Relaxed crystal structures

K2VBr4F2 (I4/mmm), relaxed in r2SCAN+U+rVV10:
{"group": "I4/mmm", "cell": {"a": 7.38, "c": 8.526}, "sites": [["K", "4d", 0, 0.5, 0.25], ["V", "2a", 0, 0, 0], ["Br", "8h", 0.2423, 0.2423, 0], ["F", "4e", 0, 0, 0.2065]]}

KVBr3 (P63/mmc), relaxed in r2SCAN+U+rVV10:
{"group": "P6_3/mmc", "cell": {"a": 7.313, "c": 6.231}, "sites": [["K", "2c", "1/3", "2/3", 0.25], ["V", "2a", 0, 0, 0], ["Br", "6h", 0.8328, 0.6656, 0.25]]}

VBr3 (C2/c), relaxed in r2SCAN+U+rVV10:
{"group": "C2/c", "cell": {"a": 11.261, "b": 6.491, "c": 6.194, "beta": 90.93}, "sites": [["V", "4a", 0, 0, 0], ["Br", "4e", 0, 0.3098, 0.25], ["Br", "8f", 0.155, 0.1554, 0.7454]]}

VBr3 (C2/c), relaxed in HSE06:
{"group": "C2/c", "cell": {"a": 12.66, "b": 7.311, "c": 6.239, "beta": 90.87}, "sites": [["V", "4a", 0, 0, 0], ["Br", "4e", 0, 0.2731, 0.25], ["Br", "8f", 0.1367, 0.137, 0.7465]]}

VBr3 (P-1), relaxed in HSE06:
{"group": "P-1", "cell": {"a": 6.491, "b": 6.49, "c": 7.963, "alpha": 89.59, "beta": 113.61, "gamma": 119.52}, "sites": [["V", "2i", 0.1693, 0.3314, 0], ["Br", "2i", 1.0059, 0.4362, 0.2092], ["Br", "2i", 0.2718, 0.067, 0.2066], ["Br", "2i", 0.3643, 0.2962, 0.7938]]}

KVBr2F2 (P4/mmm), relaxed in r2SCAN+U+rVV10:
{"group": "P4/mmm", "cell": {"a": 3.897, "c": 8.692}, "sites": [["K", "1a", 0, 0, 0], ["V", "1d", 0.5, 0.5, 0.5], ["Br", "2h", 0.5, 0.5, 0.2078], ["F", "2e", 0, 0.5, 0.5]]}

KVBr3 (Imma), relaxed in r2SCAN+U+rVV10:
{"group": "Imma", "cell": {"a": 7.332, "b": 10.275, "c": 7.475}, "sites": [["K", "4e", 0, 0.25, 0.5096], ["V", "4a", 0, 0, 0], ["Br", "4e", 0, 0.25, 0.0855], ["Br", "8g", 0.25, 0.9531, 0.25]]}

VBr4 (Cmc21), relaxed in r2SCAN+U+rVV10:
{"group": "Cmc2_1", "cell": {"a": 7.794, "b": 13.391, "c": 6.398}, "sites": [["V", "4a", 0, 0.1676, 0], ["Br", "4a", 0, 0.1726, 0.3566], ["Br", "4a", 0, 0.3298, 0.8863], ["Br", "8b", 0.2371, 0.0842, 0.8804]]}
